Relaxed structures from a DFT study of the aqueous cleavage of the Si-N bond of Si(NH2)2(OH)-NH2 (a cluster model of silicon nitride) by HF; 3 further explicit waters

They can include metastable forms and fragments. Learned potentials proposed many of the starting structures.

The reactants' complex (1 F, 14 H, 3 N, 4 O and 1 Si atoms, singlet), relaxed in B3LYP-D4 in a continuum of water:
23
pbc="F F F"
N -1.924 -1.774 -1.082
Si -1.44 -0.654 0.093
N -0.621 0.627 -0.942
O -0.31 -1.012 1.201
N -2.786 -0.076 0.924
F 2.104 -1.24 0.531
O 2.854 1.147 1.208
O 1.723 -0.643 -1.969
O 0.567 2.559 0.761
H -2.54 -2.547 -0.838
H -1.324 -2.015 -1.869
H -1.25 1.044 -1.637
H 0.196 0.224 -1.46
H 0.664 -1.131 0.941
H -3.681 0.088 0.472
H -2.714 0.383 1.828
H 2.606 0.205 0.984
H 1.4 2.072 0.993
H 3.146 1.122 2.132
H 1.549 -1.455 -2.469
H 1.947 -0.944 -1.045
H -0.238 1.402 -0.349
H 0.072 2.619 1.592

The products' complex (1 F, 14 H, 3 N, 4 O and 1 Si atoms, singlet), relaxed in B3LYP-D4 in a continuum of water:
23
pbc="F F F"
N 0.787 1.456 0.633
Si 0.269 -0.228 -0.263
N -1.008 -0.429 0.917
O 1.814 -0.763 0.005
N 2.58 -3.294 -0.741
F -0.235 -1.643 -1.102
O -0.019 0.744 -1.608
O -3.156 1.196 0.2
O -1.503 3.374 0.509
H 1.575 1.889 0.143
H 0.027 2.157 0.652
H -1.387 -1.372 1.001
H -2.412 0.556 0.403
H -1.743 3.807 1.342
H 2.005 -4.01 -0.289
H -2.171 2.655 0.393
H 1.096 1.309 1.598
H 2.488 -3.443 -1.749
H 3.551 -3.508 -0.502
H -3.376 1.04 -0.731
H -0.874 -0.043 1.851
H -0.35 0.247 -2.369
H 2.043 -1.695 -0.292

An intermediate (1 F, 14 H, 3 N, 4 O and 1 Si atoms, singlet), relaxed in B3LYP-D4 in a continuum of water:
23
pbc="F F F"
N 0.855 0.264 2.215
Si -0.289 0.698 0.657
N 0.493 2.215 0.511
O 0.064 -0.659 -0.119
N -1.614 1.262 -0.709
F -1.571 0.601 1.706
O 0.816 -0.422 -2.657
O 1.81 -2.48 0.621
O -1.937 -2.19 -0.955
H 1.845 0.192 1.962
H 0.79 0.942 2.981
H 0.288 2.885 -0.225
H 1.337 2.465 1.018
H 0.558 -0.493 -1.692
H -2.124 2.119 -0.475
H -1.179 1.409 -1.625
H 0.592 -0.645 2.606
H 1.681 0.013 -2.65
H 1.815 -3.131 -0.095
H 1.141 -1.785 0.333
H -2.314 0.526 -0.842
H -1.88 -2.173 -1.921
H -1.177 -1.613 -0.646

An intermediate (1 F, 14 H, 3 N, 4 O and 1 Si atoms, singlet), relaxed in B3LYP-D4 in a continuum of water:
23
pbc="F F F"
N 0.298 -1.684 -0.431
Si -0.689 -0.463 -1.201
N -1.361 0.857 -0.266
O -0.85 -0.455 -2.878
N 0.955 0.611 -1.489
F -2.115 -1.392 -0.967
O 2.389 1.184 1.044
O -1.24 0.674 2.53
O 1.013 -0.901 2.187
H 1.257 -1.806 -0.754
H 0.739 -1.232 1.289
H -2.379 0.909 -0.286
H -0.988 1.794 -0.407
H -1.629 -0.937 -3.19
H 0.753 1.484 -1.985
H 1.445 0.866 -0.612
H -0.135 -2.602 -0.337
H 1.936 0.456 1.542
H 2.085 2 1.468
H 1.634 0.111 -2.071
H -2.047 0.212 2.801
H -1.289 0.715 1.531
H 0.219 -0.399 2.483

An intermediate (1 F, 14 H, 3 N, 4 O and 1 Si atoms, singlet), relaxed in B3LYP-D4 in a continuum of water:
23
pbc="F F F"
N 0.207 1.002 1.092
Si 0.395 0.822 -0.636
N -1.299 -0.21 -0.654
O -0.41 1.923 -1.622
N 1.217 -0.557 -1.33
F 1.837 1.754 -0.626
O -1.56 3.169 1.533
O -0.942 -2.497 1.197
O 1.776 -2.245 0.829
H 1.046 1.271 1.604
H -0.283 0.278 1.615
H -1.569 -0.497 -1.599
H -2.076 0.353 -0.297
H 2.224 -3.033 0.485
H 0.69 -1.204 -1.915
H 0.134 2.684 -1.868
H -0.928 2.42 1.356
H -1.768 3.52 0.654
H 2.11 -0.359 -1.779
H 0.043 -2.514 1.105
H -1.257 -1.066 -0.072
H 1.652 -1.647 0.036
H -1.237 -3.368 0.893

An intermediate (1 F, 14 H, 3 N, 4 O and 1 Si atoms, singlet), relaxed in B3LYP-D4 in a continuum of water:
23
pbc="F F F"
N -1.135 2.009 -1.971
Si -0.64 1.006 -0.355
N -2.29 0.779 0.018
O 0.293 0.035 -1.281
N -0.109 0.192 1.319
F 0.113 2.389 0.152
O -0.423 -2.756 1.024
O 2.856 -0.255 1.298
O 1.631 -1.895 -0.306
H -1.646 1.432 -2.648
H -1.718 2.83 -1.779
H -3.057 1.049 -0.59
H -2.616 0.26 0.828
H 0.839 -0.759 -0.896
H -0.516 0.667 2.13
H -0.377 -0.806 1.376
H -0.299 2.349 -2.455
H 2.083 -2.427 -0.975
H -0.115 -3.267 1.786
H 0.917 0.214 1.439
H 3.304 0.416 0.763
H 2.489 -0.926 0.631
H 0.414 -2.537 0.491
